Relaxed surfaces of ZnGaOBa (P4/nmm)

Miller indices refer to the conventional cell with roughly a = 4.1 Å, c = 9.4 Å. A slab's termination, or an adsorbate's site, needn't be the most stable one. Unless it was free, the lattice is the bulk crystal's, which may come from another functional.

A (001) slab (4 Ba, 4 Ga, 4 O and 4 Zn atoms), relaxed in r2SCAN:
16
Lattice="4.1322 0 0 0 4.1322 0 0 0 31.6553" pbc="T T F"
O 1.033 1.033 7.946
Ba 3.099 3.099 8.152
Ga 1.033 1.033 9.846
Zn 3.099 1.033 11.272
Zn 1.033 3.099 11.272
Ga 3.099 3.099 12.692
Ba 1.033 1.033 14.406
O 3.099 3.099 14.623
O 1.033 1.033 17.033
Ba 3.099 3.099 17.249
Ga 1.033 1.033 18.963
Zn 3.099 1.033 20.383
Zn 1.033 3.099 20.383
Ga 3.099 3.099 21.809
Ba 1.033 1.033 23.504
O 3.099 3.099 23.709

A (001) slab with Ba4Ga2O4 beyond the crystal's formula (8 Ba, 6 Ga, 8 O and 4 Zn atoms), relaxed in r2SCAN:
26
Lattice="4.1322 0 0 0 8.2643 0 0 0 31.1941" pbc="T T F"
Ga 3.099 1.149 7.961
Ba 1.033 3.391 9.705
Ba 1.033 7.114 9.721
O 3.099 0.725 9.818
O 3.099 5.071 9.947
O 1.033 3.087 12.23
O 1.033 7.236 12.243
Ba 3.099 1.014 12.456
Ba 3.099 5.159 12.544
Ga 1.033 3.078 14.18
Ga 1.033 7.24 14.187
Zn 1.033 1.027 15.602
Zn 3.099 3.103 15.597
Zn 1.033 5.162 15.597
Zn 3.099 7.237 15.592
Ga 3.099 1.024 17.007
Ga 3.099 5.186 17.014
Ba 1.033 3.105 18.65
Ba 1.033 7.251 18.738
O 3.099 1.028 18.951
O 3.099 5.177 18.964
O 1.033 3.194 21.247
O 1.033 7.539 21.376
Ba 3.099 1.151 21.473
Ba 3.099 4.873 21.489
Ga 1.033 7.115 23.234
